Relaxed structures from a DFT study of the reaction O-AlMeCl* + H2O → O-AlCl(OH)* + CH4 (co-reactant's ligand exchange; following O-H* + AlMe2Cl → O-AlMeCl* + CH4; the grafted Al is bonded to one O and two OH of the surface) on hydroxylated α-Al2O3(0001), with 15.3 bridging OH per nm²

They can include metastable forms and reference structures, such as a clean host or a free molecule. Learned potentials proposed many of the starting structures, and made any amorphous part.

A slab (Al50CClH25O85), relaxed in r2SCAN+rVV10 with the first 35 atoms held:
162
Lattice="12.5758 0 0 -6.2879 10.891 0 0 0 22.5" pbc="T T F"
Al 0.001 0 6
Al 8.085 1.556 6
Al 3.594 3.112 6
Al -0.897 4.668 6
Al 7.187 6.224 6
Al 2.696 7.78 6
Al -1.796 9.335 6
O 11.002 0.59 6.137
O 1.299 1.069 6.137
O 3.871 1.453 6.137
O 6.511 2.146 6.137
O 9.383 2.625 6.137
O -0.621 3.009 6.137
O 2.019 3.702 6.137
O 4.892 4.181 6.137
O 7.464 4.565 6.137
O -2.472 5.258 6.137
O 0.401 5.737 6.137
O 2.972 6.121 6.137
O 5.612 6.814 6.137
O -4.091 7.293 6.137
O -1.519 7.677 6.137
O 1.121 8.369 6.137
O 3.994 8.848 6.137
O 6.565 9.233 6.137
O -3.37 9.925 6.137
O -0.498 10.404 6.137
O 2.074 10.788 6.137
Al 5.39 1.038 7.002
Al 0.899 2.594 7.002
Al 8.984 4.149 7.002
Al 4.492 5.705 7.002
Al 0.001 7.261 7.002
Al -4.49 8.817 7.002
Al 3.594 10.373 7.002
Al 2.695 0.52 7.279
Al 10.782 2.077 7.282
Al 6.288 3.63 7.279
Al 1.796 5.185 7.282
Al -2.692 6.741 7.284
Al 5.391 8.301 7.279
Al 0.897 9.854 7.278
O 4.277 0.06 8.277
O 6.79 0.554 8.27
O 9.599 0.934 8.279
O -0.217 1.623 8.277
O 2.296 2.117 8.273
O 5.106 2.489 8.273
O 7.866 3.182 8.288
O 10.379 3.673 8.279
O 0.614 4.046 8.279
O 3.379 4.737 8.278
O 5.893 5.233 8.28
O 8.694 5.598 8.289
O -1.115 6.286 8.284
O 1.399 6.781 8.277
O 4.211 7.159 8.283
O 6.966 7.845 8.287
O -3.094 8.335 8.28
O -0.283 8.709 8.276
O 2.483 9.401 8.279
O 4.994 9.896 8.28
O -4.772 10.268 8.275
Al 0.007 0.01 9.148
Al 8.086 1.547 9.145
Al 2.691 7.779 9.14
Al 3.59 3.107 9.151
Al -0.896 4.665 9.165
Al 7.185 6.227 9.153
Al -1.79 9.328 9.153
Al 5.375 1.024 9.602
Al 0.901 2.606 9.62
Al 8.983 4.152 9.616
Al 4.476 5.708 9.608
Al -0.001 7.252 9.619
Al -4.482 8.823 9.608
Al 3.595 10.378 9.612
O 3.863 1.678 10.443
O 6.706 2.01 10.433
O 4.721 4.086 10.444
O 8.367 0.119 10.466
O 11.186 0.48 10.471
O 1.113 0.969 10.462
O 9.193 2.523 10.47
O -0.628 3.232 10.459
O 2.217 3.603 10.459
O 7.433 4.794 10.499
O -2.294 5.145 10.475
O 0.217 5.628 10.478
O 2.969 6.356 10.469
O 5.783 6.694 10.5
O 8.293 7.183 10.466
O -1.521 7.9 10.463
O 1.307 8.268 10.454
O 3.819 8.745 10.471
O 6.573 9.466 10.452
O -3.184 9.816 10.465
O -0.681 10.296 10.461
Al 6.277 3.566 11.302
Al 5.419 8.324 11.346
Al 2.703 0.529 11.397
Al 10.784 2.084 11.394
Al 1.812 5.174 11.446
Al -2.688 6.74 11.392
Al 0.901 9.857 11.393
Al -0.019 0.036 11.721
Al 8.068 1.583 11.724
Al 3.57 3.155 11.729
Al -0.902 4.691 11.747
Al 7.172 6.263 11.735
Al 2.66 7.795 11.688
Al -1.818 9.36 11.724
O 5.141 2.676 12.484
O 6.941 0.454 12.597
O 9.6 1.112 12.575
O -0.428 1.545 12.627
O 2.441 2.011 12.581
O 7.634 3.145 12.583
O -2.049 3.562 12.61
H 8.405 3.739 12.597
O 0.626 4.237 12.572
O 3.215 4.679 12.61
O 8.69 5.766 12.578
O -1.335 6.218 12.627
O 1.542 6.694 12.588
O 4.235 7.312 12.611
O 6.771 7.795 12.605
O -2.953 8.228 12.599
H 7.526 8.408 12.637
O -0.274 8.89 12.569
O 2.294 9.309 12.619
O 5.146 9.766 12.608
H 3.021 9.954 12.639
O -4.773 10.443 12.57
O -2.22 10.88 12.618
H 4.808 0.617 12.654
H 0.329 2.157 12.657
H -0.581 6.83 12.653
O 6.007 5.233 12.834
H 5.269 2.818 13.438
H 4.243 7.885 13.389
H -2.59 7.958 13.446
H 5.587 9.499 13.421
H 7.268 0.216 13.467
H 9.778 1.344 13.487
H 2.694 1.831 13.489
H -1.682 3.297 13.457
H 0.9 4.145 13.497
H 6.515 4.693 13.462
H 8.87 5.993 13.49
H 1.716 6.491 13.51
H -0.116 9.136 13.48
H -4.596 10.703 13.475
Al 4.319 5.576 13.613
O 1.652 3.599 15.105
H 2.624 3.691 15.11
H 3.219 7.565 15.054
Cl 4.874 3.778 15.213
C 3.78 6.634 15.219
H 4.679 6.91 15.785
H 3.189 6.032 15.913
H 1.394 3.712 16.023

A slab (Al50CClH25O85), relaxed in r2SCAN+rVV10 with the first 35 atoms held:
162
Lattice="12.5758 0 0 -6.2879 10.891 0 0 0 22.5" pbc="T T F"
Al 0.001 0 6
Al 8.085 1.556 6
Al 3.594 3.112 6
Al -0.897 4.668 6
Al 7.187 6.224 6
Al 2.696 7.78 6
Al -1.796 9.335 6
O 11.002 0.59 6.137
O 1.299 1.069 6.137
O 3.871 1.453 6.137
O 6.511 2.146 6.137
O 9.383 2.625 6.137
O -0.621 3.009 6.137
O 2.019 3.702 6.137
O 4.892 4.181 6.137
O 7.464 4.565 6.137
O -2.472 5.258 6.137
O 0.401 5.737 6.137
O 2.972 6.121 6.137
O 5.612 6.814 6.137
O -4.091 7.293 6.137
O -1.519 7.677 6.137
O 1.121 8.369 6.137
O 3.994 8.848 6.137
O 6.565 9.233 6.137
O -3.37 9.925 6.137
O -0.498 10.404 6.137
O 2.074 10.788 6.137
Al 5.39 1.038 7.002
Al 0.899 2.594 7.002
Al 8.984 4.149 7.002
Al 4.492 5.705 7.002
Al 0.001 7.261 7.002
Al -4.49 8.817 7.002
Al 3.594 10.373 7.002
Al 2.696 0.52 7.28
Al 10.781 2.076 7.282
Al 6.288 3.63 7.281
Al 1.797 5.185 7.281
Al -2.693 6.742 7.283
Al 5.391 8.301 7.279
Al 0.897 9.854 7.28
O 4.278 0.061 8.276
O 6.791 0.554 8.271
O 9.599 0.934 8.279
O -0.217 1.624 8.28
O 2.296 2.117 8.274
O 5.107 2.488 8.274
O 7.867 3.181 8.287
O 10.381 3.673 8.281
O 0.615 4.046 8.279
O 3.378 4.735 8.279
O 5.892 5.232 8.279
O 8.695 5.597 8.288
O -1.115 6.287 8.283
O 1.399 6.78 8.276
O 4.209 7.158 8.281
O 6.966 7.846 8.283
O -3.093 8.336 8.278
O -0.284 8.708 8.278
O 2.482 9.401 8.279
O 4.993 9.897 8.28
O -4.773 10.269 8.274
Al 0.006 0.007 9.149
Al 8.086 1.548 9.148
Al 2.692 7.779 9.138
Al 3.594 3.106 9.154
Al -0.895 4.666 9.155
Al 7.184 6.228 9.152
Al -1.793 9.33 9.156
Al 5.378 1.024 9.605
Al 0.902 2.601 9.616
Al 8.979 4.154 9.619
Al 4.48 5.706 9.607
Al -0.004 7.256 9.617
Al -4.483 8.823 9.608
Al 3.594 10.378 9.613
O 3.864 1.677 10.447
O 6.703 2.014 10.439
O 4.716 4.084 10.447
O 8.367 0.12 10.467
O 11.186 0.481 10.472
O 1.113 0.97 10.466
O 9.196 2.524 10.469
O -0.624 3.234 10.464
O 2.211 3.596 10.466
O 7.433 4.793 10.492
O -2.292 5.15 10.481
O 0.221 5.628 10.477
O 2.971 6.353 10.465
O 5.782 6.696 10.493
O 8.289 7.181 10.456
O -1.524 7.892 10.47
O 1.307 8.265 10.454
O 3.818 8.743 10.471
O 6.571 9.467 10.451
O -3.182 9.819 10.457
O -0.68 10.293 10.464
Al 6.273 3.577 11.32
Al 2.705 0.524 11.393
Al 10.78 2.08 11.395
Al 1.826 5.175 11.43
Al -2.707 6.745 11.405
Al 5.418 8.319 11.351
Al 0.902 9.856 11.395
Al -0.019 0.033 11.723
Al 8.064 1.586 11.727
Al 3.568 3.148 11.736
Al -0.904 4.683 11.721
Al 7.172 6.26 11.732
Al 2.664 7.793 11.686
Al -1.818 9.352 11.731
O 5.136 2.672 12.5
O 6.944 0.448 12.6
O 9.6 1.117 12.576
O -0.428 1.547 12.629
O 2.455 1.996 12.609
O 7.636 3.144 12.583
O -2.045 3.571 12.609
H 8.397 3.75 12.611
O 0.625 4.206 12.573
O 3.202 4.669 12.61
O 8.686 5.78 12.585
O -1.291 6.214 12.633
O 1.542 6.684 12.591
H -0.548 6.846 12.613
O 4.234 7.308 12.617
O 6.769 7.795 12.598
O -2.965 8.232 12.57
H 7.527 8.405 12.622
O -0.27 8.88 12.566
O 2.295 9.304 12.62
O 5.144 9.767 12.608
H 3.027 9.943 12.643
O -4.772 10.441 12.568
O -2.216 10.876 12.619
H 4.817 0.608 12.653
H 0.328 2.158 12.656
O 5.997 5.224 12.792
H 5.281 2.846 13.448
H 4.233 7.872 13.401
H 5.583 9.495 13.42
H 7.276 0.198 13.464
H 9.77 1.34 13.491
H 2.828 1.764 13.464
H -1.684 3.286 13.452
H 0.852 4.367 13.488
H 6.497 4.728 13.464
H 8.83 6.015 13.512
H 1.815 6.521 13.498
H -2.825 8.041 13.505
H -0.128 9.106 13.486
H -4.597 10.697 13.473
Al 4.306 5.534 13.647
H -1.904 6.353 14.223
O -2.565 6.677 14.883
H 2.98 7.493 14.995
Cl 5.042 3.906 15.203
C 3.573 6.587 15.186
H 2.97 5.932 15.823
H -2.296 6.382 15.755
H 4.404 6.9 15.83

A slab (Al50CClH25O85), relaxed in r2SCAN+rVV10 with the first 35 atoms held:
162
Lattice="12.5758 0 0 -6.2879 10.891 0 0 0 22.5" pbc="T T F"
Al 0.001 0 6
Al 8.085 1.556 6
Al 3.594 3.112 6
Al -0.897 4.668 6
Al 7.187 6.224 6
Al 2.696 7.78 6
Al -1.796 9.335 6
O 11.002 0.59 6.137
O 1.299 1.069 6.137
O 3.871 1.453 6.137
O 6.511 2.146 6.137
O 9.383 2.625 6.137
O -0.621 3.009 6.137
O 2.019 3.702 6.137
O 4.892 4.181 6.137
O 7.464 4.565 6.137
O -2.472 5.258 6.137
O 0.401 5.737 6.137
O 2.972 6.121 6.137
O 5.612 6.814 6.137
O -4.091 7.293 6.137
O -1.519 7.677 6.137
O 1.121 8.369 6.137
O 3.994 8.848 6.137
O 6.565 9.233 6.137
O -3.37 9.925 6.137
O -0.498 10.404 6.137
O 2.074 10.788 6.137
Al 5.39 1.038 7.002
Al 0.899 2.594 7.002
Al 8.984 4.149 7.002
Al 4.492 5.705 7.002
Al 0.001 7.261 7.002
Al -4.49 8.817 7.002
Al 3.594 10.373 7.002
Al 2.696 0.52 7.281
Al 10.781 2.077 7.282
Al 6.288 3.63 7.279
Al 1.796 5.185 7.282
Al -2.692 6.742 7.283
Al 5.391 8.301 7.279
Al 0.897 9.854 7.279
O 4.277 0.06 8.278
O 6.79 0.553 8.27
O 9.599 0.932 8.279
O -0.217 1.624 8.28
O 2.296 2.118 8.276
O 5.105 2.489 8.273
O 7.867 3.18 8.282
O 10.381 3.672 8.278
O 0.614 4.045 8.281
O 3.376 4.736 8.281
O 5.889 5.233 8.277
O 8.695 5.599 8.283
O -1.112 6.288 8.282
O 1.4 6.78 8.277
O 4.208 7.159 8.283
O 6.966 7.846 8.285
O -3.093 8.336 8.28
O -0.283 8.709 8.278
O 2.483 9.402 8.281
O 4.994 9.896 8.281
O -4.772 10.269 8.276
Al 0.007 0.008 9.149
Al 8.086 1.55 9.144
Al 7.185 6.224 9.148
Al 2.69 7.78 9.138
Al 3.592 3.107 9.154
Al -0.897 4.667 9.159
Al -1.791 9.327 9.157
Al 5.376 1.023 9.603
Al 0.898 2.605 9.62
Al 8.981 4.154 9.616
Al 4.479 5.708 9.606
Al -0.004 7.253 9.62
Al -4.481 8.82 9.609
Al 3.594 10.38 9.614
O 3.864 1.678 10.448
O 6.702 2.013 10.431
O 4.712 4.085 10.446
O 8.365 0.118 10.469
O 11.185 0.482 10.474
O 1.114 0.972 10.467
O 9.193 2.521 10.464
O -0.625 3.235 10.469
O 2.211 3.597 10.475
O 7.426 4.792 10.472
O -2.287 5.152 10.462
O 0.225 5.629 10.477
O 2.973 6.353 10.475
O 5.78 6.7 10.493
O 8.293 7.182 10.462
O -1.521 7.897 10.468
O 1.308 8.266 10.456
O 3.819 8.743 10.475
O 6.574 9.47 10.451
O -3.184 9.815 10.466
O -0.681 10.294 10.464
Al 6.275 3.577 11.303
Al 5.423 8.326 11.344
Al 2.704 0.524 11.394
Al 10.779 2.084 11.404
Al 1.82 5.173 11.439
Al -2.694 6.737 11.416
Al 0.9 9.857 11.397
Al -0.02 0.041 11.724
Al 8.063 1.583 11.721
Al 3.571 3.146 11.738
Al -0.912 4.696 11.73
Al 7.18 6.266 11.723
Al 2.659 7.796 11.686
Al -1.817 9.353 11.73
O 5.142 2.679 12.497
O 8.689 5.787 12.549
O 6.933 0.457 12.594
H 4.822 0.608 12.641
O 9.593 1.116 12.579
O -0.435 1.548 12.633
O 2.459 1.996 12.613
O 7.636 3.147 12.571
O 10.5 3.58 12.58
H 8.415 3.731 12.57
O 0.618 4.211 12.582
O 3.212 4.665 12.627
O -1.323 6.212 12.632
O 1.545 6.684 12.595
O 4.227 7.312 12.635
O 6.762 7.794 12.599
O -2.958 8.233 12.593
H 7.526 8.396 12.641
O -0.269 8.885 12.57
O 2.292 9.305 12.623
O 5.146 9.767 12.609
H 3.018 9.952 12.647
O -4.774 10.443 12.57
O -2.214 10.879 12.619
H 0.307 2.174 12.673
H -0.579 6.836 12.651
O 6.001 5.227 12.765
H 5.319 2.836 13.442
H 6.498 4.735 13.444
H 4.233 7.901 13.401
H 5.597 9.496 13.415
H 7.231 0.246 13.481
H 9.77 1.343 13.491
H 2.837 1.753 13.463
H -1.84 3.385 13.489
H 0.803 4.394 13.502
H 8.824 5.636 13.494
H 1.785 6.522 13.511
H -2.675 7.933 13.46
H -0.111 9.12 13.484
H -4.601 10.708 13.474
Al 4.339 5.57 13.593
H 3.032 7.361 15.088
Cl 5.326 3.858 15.233
H 7.612 4.252 15.208
O 8.469 4.717 15.165
C 3.699 6.499 15.229
H 4.555 6.869 15.806
H 3.193 5.799 15.899
H 8.472 5.253 15.963

A slab (Al50CClH25O85), relaxed in r2SCAN+rVV10 with the first 35 atoms held:
162
Lattice="12.5758 0 0 -6.2879 10.891 0 0 0 22.5" pbc="T T F"
Al 0.001 0 6
Al 8.085 1.556 6
Al 3.594 3.112 6
Al -0.897 4.668 6
Al 7.187 6.224 6
Al 2.696 7.78 6
Al -1.796 9.335 6
O 11.002 0.59 6.137
O 1.299 1.069 6.137
O 3.871 1.453 6.137
O 6.511 2.146 6.137
O 9.383 2.625 6.137
O -0.621 3.009 6.137
O 2.019 3.702 6.137
O 4.892 4.181 6.137
O 7.464 4.565 6.137
O -2.472 5.258 6.137
O 0.401 5.737 6.137
O 2.972 6.121 6.137
O 5.612 6.814 6.137
O -4.091 7.293 6.137
O -1.519 7.677 6.137
O 1.121 8.369 6.137
O 3.994 8.848 6.137
O 6.565 9.233 6.137
O -3.37 9.925 6.137
O -0.498 10.404 6.137
O 2.074 10.788 6.137
Al 5.39 1.038 7.002
Al 0.899 2.594 7.002
Al 8.984 4.149 7.002
Al 4.492 5.705 7.002
Al 0.001 7.261 7.002
Al -4.49 8.817 7.002
Al 3.594 10.373 7.002
Al 2.696 0.52 7.28
Al 10.78 2.077 7.283
Al 6.288 3.63 7.28
Al 1.796 5.185 7.282
Al -2.692 6.742 7.283
Al 5.391 8.301 7.279
Al 0.896 9.854 7.279
O 4.275 0.061 8.275
O 6.791 0.554 8.27
O 9.597 0.933 8.281
O -0.218 1.624 8.28
O 2.295 2.117 8.275
O 5.105 2.489 8.273
O 7.867 3.182 8.287
O 10.38 3.672 8.28
O 0.614 4.046 8.28
O 3.378 4.735 8.28
O 5.892 5.232 8.28
O 8.695 5.598 8.287
O -1.114 6.286 8.282
O 1.4 6.781 8.277
O 4.21 7.159 8.281
O 6.966 7.846 8.285
O -3.094 8.336 8.278
O -0.282 8.708 8.276
O 2.483 9.402 8.279
O 4.993 9.896 8.28
O -4.774 10.269 8.275
Al 0.006 0.007 9.149
Al 2.692 7.78 9.134
Al 8.084 1.549 9.151
Al 3.592 3.106 9.154
Al -0.896 4.666 9.159
Al 7.186 6.226 9.151
Al -1.791 9.329 9.153
Al 5.377 1.025 9.603
Al 0.899 2.603 9.618
Al 8.98 4.149 9.618
Al 4.481 5.705 9.606
Al -0.001 7.256 9.619
Al -4.482 8.822 9.607
Al 3.592 10.38 9.613
O 3.863 1.679 10.446
O 6.703 2.016 10.431
O 4.715 4.085 10.447
O 8.363 0.113 10.473
O 11.186 0.48 10.473
O 1.113 0.97 10.466
O 9.193 2.519 10.471
O -0.624 3.236 10.468
O 2.209 3.598 10.469
O 7.434 4.794 10.494
O -2.294 5.147 10.472
O 0.221 5.63 10.477
O 2.971 6.352 10.464
O 5.785 6.697 10.492
O 8.293 7.184 10.464
O -1.523 7.896 10.461
O 1.311 8.269 10.46
O 3.821 8.743 10.472
O 6.573 9.467 10.451
O -3.185 9.813 10.463
O -0.685 10.292 10.453
Al 6.274 3.572 11.315
Al 5.423 8.32 11.347
Al 2.705 0.525 11.393
Al 10.78 2.082 11.4
Al 1.818 5.175 11.435
Al -2.691 6.743 11.395
Al 0.885 9.858 11.4
Al -0.017 0.036 11.723
Al 8.062 1.577 11.735
Al 3.566 3.151 11.737
Al -0.914 4.695 11.734
Al 7.171 6.26 11.73
Al 2.673 7.783 11.677
Al -1.813 9.355 11.726
O 5.135 2.678 12.5
O 6.93 0.451 12.574
H 4.819 0.608 12.639
O 9.602 1.107 12.574
O -0.427 1.546 12.631
O 2.453 1.998 12.609
O 7.634 3.141 12.583
O -2.056 3.566 12.602
H 8.403 3.736 12.602
O 0.617 4.218 12.582
O 3.201 4.673 12.612
O 8.69 5.767 12.576
O -1.33 6.216 12.629
O 1.547 6.693 12.593
O 4.243 7.303 12.61
O 6.774 7.793 12.603
O -2.952 8.227 12.599
H 7.531 8.405 12.634
O -0.275 8.893 12.571
O 2.332 9.303 12.625
O 5.15 9.765 12.61
H 3.052 9.961 12.607
O -4.771 10.438 12.568
O -2.218 10.88 12.611
H 0.326 2.162 12.664
H -0.588 6.844 12.656
O 6 5.227 12.795
H 5.28 2.847 13.448
H 4.254 7.871 13.39
H 5.596 9.495 13.419
H 7.055 0.266 13.512
H 9.758 1.312 13.496
H 2.826 1.766 13.465
H -1.714 3.303 13.46
H 0.816 4.398 13.501
H 6.498 4.716 13.457
H 8.862 5.991 13.49
H 1.805 6.517 13.502
H -2.595 7.969 13.452
H -0.135 9.128 13.498
H -4.591 10.697 13.471
Al 4.311 5.533 13.645
H 1.703 9.438 14.224
O 1.042 9.75 14.885
H 3.005 7.51 14.982
Cl 5.044 3.914 15.204
C 3.596 6.605 15.185
H 2.99 5.964 15.832
H 4.432 6.923 15.82
H 1.331 9.456 15.752

A slab (Al50ClH21O85), relaxed in r2SCAN+rVV10 with the first 35 atoms held:
157
Lattice="12.5758 0 0 -6.2879 10.891 0 0 0 22.5" pbc="T T F"
Al 0.001 0 6
Al 8.085 1.556 6
Al 3.594 3.112 6
Al -0.897 4.668 6
Al 7.187 6.224 6
Al 2.696 7.78 6
Al -1.796 9.335 6
O 11.002 0.59 6.137
O 1.299 1.069 6.137
O 3.871 1.453 6.137
O 6.511 2.146 6.137
O 9.383 2.625 6.137
O -0.621 3.009 6.137
O 2.019 3.702 6.137
O 4.892 4.181 6.137
O 7.464 4.565 6.137
O -2.472 5.258 6.137
O 0.401 5.737 6.137
O 2.972 6.121 6.137
O 5.612 6.814 6.137
O -4.091 7.293 6.137
O -1.519 7.677 6.137
O 1.121 8.369 6.137
O 3.994 8.848 6.137
O 6.565 9.233 6.137
O -3.37 9.925 6.137
O -0.498 10.404 6.137
O 2.074 10.788 6.137
Al 5.39 1.038 7.002
Al 0.899 2.594 7.002
Al 8.984 4.149 7.002
Al 4.492 5.705 7.002
Al 0.001 7.261 7.002
Al -4.49 8.817 7.002
Al 3.594 10.373 7.002
Al 2.696 0.52 7.28
Al 10.781 2.076 7.283
Al 6.288 3.63 7.28
Al 1.796 5.186 7.282
Al -2.692 6.742 7.282
Al 5.39 8.301 7.279
Al 0.897 9.854 7.279
O 4.276 0.061 8.278
O 6.79 0.555 8.272
O 9.599 0.934 8.279
O -0.217 1.624 8.281
O 2.296 2.116 8.274
O 5.105 2.488 8.274
O 7.866 3.182 8.287
O 10.38 3.673 8.28
O 0.614 4.045 8.279
O 3.377 4.735 8.279
O 5.892 5.232 8.28
O 8.695 5.599 8.286
O -1.114 6.287 8.283
O 1.399 6.78 8.275
O 4.21 7.158 8.281
O 6.966 7.846 8.285
O -3.094 8.336 8.279
O -0.284 8.709 8.275
O 2.483 9.402 8.279
O 4.994 9.896 8.28
O -4.773 10.269 8.277
Al 8.086 1.549 9.148
Al 7.184 6.227 9.148
Al 2.692 7.778 9.139
Al 0.005 0.006 9.151
Al 3.591 3.108 9.152
Al -0.894 4.666 9.159
Al -1.791 9.328 9.154
Al 5.378 1.026 9.604
Al 0.899 2.601 9.618
Al 8.98 4.153 9.616
Al 4.478 5.707 9.608
Al -0.001 7.254 9.617
Al -4.485 8.824 9.608
Al 3.594 10.377 9.614
O 6.7 2.018 10.442
O 4.717 4.08 10.443
O 1.308 8.267 10.448
O 8.365 0.122 10.464
O 11.186 0.481 10.472
O 1.113 0.968 10.467
O 3.866 1.676 10.452
O 9.193 2.524 10.469
O -0.623 3.235 10.468
O 2.207 3.594 10.466
O 7.436 4.798 10.489
O -2.294 5.148 10.471
O 0.221 5.631 10.478
O 2.97 6.352 10.464
O 5.78 6.701 10.495
O 8.296 7.186 10.463
O -1.521 7.898 10.462
O 3.817 8.741 10.474
O 6.57 9.465 10.455
O -3.183 9.813 10.467
O -0.681 10.295 10.462
Al 6.273 3.583 11.32
Al 2.703 0.521 11.396
Al 10.78 2.081 11.397
Al 1.817 5.177 11.443
Al -2.687 6.742 11.396
Al 5.412 8.324 11.362
Al 0.904 9.857 11.39
Al -0.019 0.034 11.726
Al 8.062 1.586 11.727
Al 3.564 3.139 11.729
Al -0.912 4.692 11.731
Al 7.175 6.271 11.719
Al 2.653 7.789 11.687
Al -1.812 9.356 11.727
O 5.133 2.683 12.519
O 6.937 0.452 12.596
O 9.596 1.114 12.574
O -0.43 1.546 12.632
O 2.451 1.992 12.605
O 7.633 3.146 12.585
O -2.057 3.566 12.602
H 8.402 3.742 12.605
O 0.614 4.214 12.591
O 3.204 4.656 12.59
O 8.686 5.769 12.576
O -1.327 6.212 12.629
O 1.558 6.68 12.611
O 4.232 7.308 12.63
O 6.771 7.792 12.606
O -2.946 8.225 12.601
H 7.519 8.414 12.64
O -0.265 8.88 12.557
O 2.291 9.308 12.61
O 5.139 9.77 12.605
H 3.025 9.944 12.637
O -4.772 10.434 12.57
O -2.215 10.875 12.621
H 4.823 0.602 12.653
H 0.318 2.167 12.671
H -0.571 6.824 12.653
O 5.993 5.227 12.759
H 6.488 4.75 13.448
H 4.157 7.831 13.446
H 5.544 9.498 13.434
H 7.261 0.204 13.464
H 9.774 1.331 13.489
H 2.814 1.761 13.464
H 5.282 2.868 13.458
H -1.705 3.305 13.455
H 0.798 4.472 13.495
H 8.846 5.996 13.492
H 1.888 6.565 13.519
H -2.589 7.957 13.451
H -0.066 9.058 13.476
H -4.598 10.691 13.475
Al 4.292 5.564 13.581
O 3.42 6.543 14.782
Cl 5.054 4.115 15.239
H 3.418 6.187 15.671

A slab (Al50ClH21O85), relaxed in r2SCAN+rVV10 with the first 35 atoms held:
157
Lattice="12.5758 0 0 -6.2879 10.891 0 0 0 22.5" pbc="T T F"
Al 0.001 0 6
Al 8.085 1.556 6
Al 3.594 3.112 6
Al -0.897 4.668 6
Al 7.187 6.224 6
Al 2.696 7.78 6
Al -1.796 9.335 6
O 11.002 0.59 6.137
O 1.299 1.069 6.137
O 3.871 1.453 6.137
O 6.511 2.146 6.137
O 9.383 2.625 6.137
O -0.621 3.009 6.137
O 2.019 3.702 6.137
O 4.892 4.181 6.137
O 7.464 4.565 6.137
O -2.472 5.258 6.137
O 0.401 5.737 6.137
O 2.972 6.121 6.137
O 5.612 6.814 6.137
O -4.091 7.293 6.137
O -1.519 7.677 6.137
O 1.121 8.369 6.137
O 3.994 8.848 6.137
O 6.565 9.233 6.137
O -3.37 9.925 6.137
O -0.498 10.404 6.137
O 2.074 10.788 6.137
Al 5.39 1.038 7.002
Al 0.899 2.594 7.002
Al 8.984 4.149 7.002
Al 4.492 5.705 7.002
Al 0.001 7.261 7.002
Al -4.49 8.817 7.002
Al 3.594 10.373 7.002
Al 2.696 0.52 7.28
Al 10.781 2.076 7.282
Al 6.288 3.63 7.28
Al 1.796 5.185 7.282
Al -2.692 6.742 7.282
Al 5.39 8.301 7.28
Al 0.897 9.854 7.279
O 4.276 0.061 8.279
O 6.79 0.555 8.272
O 9.599 0.934 8.279
O -0.217 1.624 8.281
O 2.296 2.115 8.274
O 5.105 2.488 8.274
O 7.866 3.182 8.287
O 10.38 3.673 8.28
O 0.614 4.045 8.279
O 3.378 4.735 8.279
O 5.892 5.233 8.28
O 8.694 5.599 8.286
O -1.114 6.287 8.283
O 1.399 6.78 8.275
O 4.21 7.158 8.281
O 6.966 7.846 8.285
O -3.094 8.336 8.279
O -0.284 8.709 8.275
O 2.483 9.402 8.279
O 4.994 9.896 8.28
O -4.773 10.268 8.277
Al 8.086 1.549 9.148
Al 7.184 6.227 9.148
Al 2.692 7.778 9.138
Al 0.005 0.007 9.151
Al 3.591 3.107 9.152
Al -0.895 4.666 9.159
Al -1.792 9.328 9.154
Al 5.378 1.026 9.604
Al 0.899 2.601 9.618
Al 8.979 4.152 9.616
Al 4.478 5.707 9.609
Al -0.001 7.254 9.617
Al -4.485 8.824 9.609
Al 3.594 10.377 9.614
O 6.699 2.017 10.442
O 4.717 4.08 10.444
O 1.308 8.267 10.447
O 8.365 0.122 10.464
O 11.186 0.481 10.472
O 1.113 0.968 10.467
O 3.866 1.677 10.452
O 9.192 2.524 10.469
O -0.624 3.235 10.467
O 2.207 3.594 10.465
O 7.435 4.797 10.491
O -2.294 5.148 10.471
O 0.22 5.631 10.477
O 2.969 6.352 10.464
O 5.78 6.701 10.496
O 8.295 7.186 10.463
O -1.521 7.898 10.462
O 3.817 8.741 10.473
O 6.57 9.465 10.455
O -3.183 9.813 10.467
O -0.681 10.294 10.463
Al 6.273 3.582 11.319
Al 2.703 0.52 11.397
Al 10.78 2.082 11.397
Al 1.816 5.177 11.441
Al -2.688 6.742 11.395
Al 5.412 8.324 11.362
Al 0.905 9.857 11.39
Al -0.019 0.034 11.726
Al 8.063 1.586 11.727
Al 3.564 3.14 11.728
Al -0.913 4.692 11.731
Al 7.174 6.271 11.72
Al 2.653 7.789 11.687
Al -1.81 9.355 11.728
O 5.132 2.684 12.518
O 6.937 0.452 12.596
O 9.596 1.115 12.575
O -0.43 1.546 12.632
O 2.451 1.992 12.606
O 7.632 3.146 12.586
O -2.057 3.566 12.601
H 8.401 3.743 12.605
O 0.613 4.213 12.59
O 3.203 4.657 12.589
O 8.686 5.769 12.576
O -1.327 6.212 12.628
O 1.557 6.681 12.609
O 4.232 7.309 12.63
O 6.771 7.793 12.606
O -2.945 8.225 12.602
H 7.52 8.414 12.64
O -0.263 8.88 12.558
O 2.291 9.308 12.61
O 5.139 9.77 12.605
H 3.025 9.944 12.637
O -4.772 10.434 12.569
O -2.215 10.875 12.621
H 4.822 0.602 12.654
H 0.318 2.167 12.67
H -0.572 6.824 12.651
O 5.992 5.229 12.765
H 4.156 7.83 13.446
H 5.543 9.498 13.433
H 7.26 0.202 13.464
H 9.774 1.332 13.489
H 2.813 1.763 13.465
H 5.281 2.867 13.458
H -1.705 3.306 13.455
H 0.799 4.469 13.494
H 6.487 4.749 13.452
H 8.85 6 13.49
H 1.884 6.565 13.517
H -2.588 7.957 13.451
H -0.055 9.044 13.476
H -4.597 10.69 13.475
Al 4.29 5.564 13.582
O 3.419 6.547 14.782
Cl 5.035 4.107 15.24
H 3.418 6.191 15.671
